Relaxed crystal structures

Au4InBi (F-43m), relaxed in r2SCAN:
{"group": "F-43m", "cell": {"a": 7.95}, "sites": [["In", "4a", 0, 0, 0], ["Bi", "4c", 0.25, 0.25, 0.25], ["Au", "16e", 0.6251, 0.6251, 0.6251]]}

AuIn (Cmcm), relaxed in r2SCAN:
{"group": "Cmcm", "cell": {"a": 3.696, "b": 10.678, "c": 4.272}, "sites": [["In", "4c", 0, 0.1465, 0.25], ["Au", "4c", 0, 0.4089, 0.25]]}

Au5In (P6322), relaxed in r2SCAN:
{"group": "P6_322", "cell": {"a": 5.117, "c": 9.561}, "sites": [["In", "2c", "1/3", "2/3", 0.25], ["Au", "2b", 0, 0, 0.25], ["Au", "2d", "1/3", "2/3", 0.75], ["Au", "6g", 0.3338, 0, 0]]}

Au2In (Pnma), no spin, relaxed in r2SCAN:
{"group": "Pnma", "cell": {"a": 5.652, "b": 4.436, "c": 9.322}, "sites": [["Au", "4c", 0.8388, 0.25, 0.0074], ["Au", "4c", 0.7481, 0.25, 0.6969], ["In", "4c", 0.3855, 0.25, 0.1343]]}

Au3In (P63/mmc), no spin, relaxed in r2SCAN:
{"group": "P6_3/mmc", "cell": {"a": 6.069, "c": 4.636}, "sites": [["In", "2c", "1/3", "2/3", 0.25], ["Au", "6h", 0.8339, 0.6678, 0.25]]}

Au4In (P21/m), relaxed in r2SCAN:
{"group": "P2_1/m", "cell": {"a": 5.14, "b": 4.792, "c": 7.762, "beta": 108.08}, "sites": [["In", "2e", 0.7307, 0.25, 0.7956], ["Au", "2e", 0.9385, 0.25, 0.201], ["Au", "2e", 0.1336, 0.25, 0.6002], ["Au", "2e", 0.3347, 0.25, 0.0001], ["Au", "2e", 0.535, 0.25, 0.3971]]}
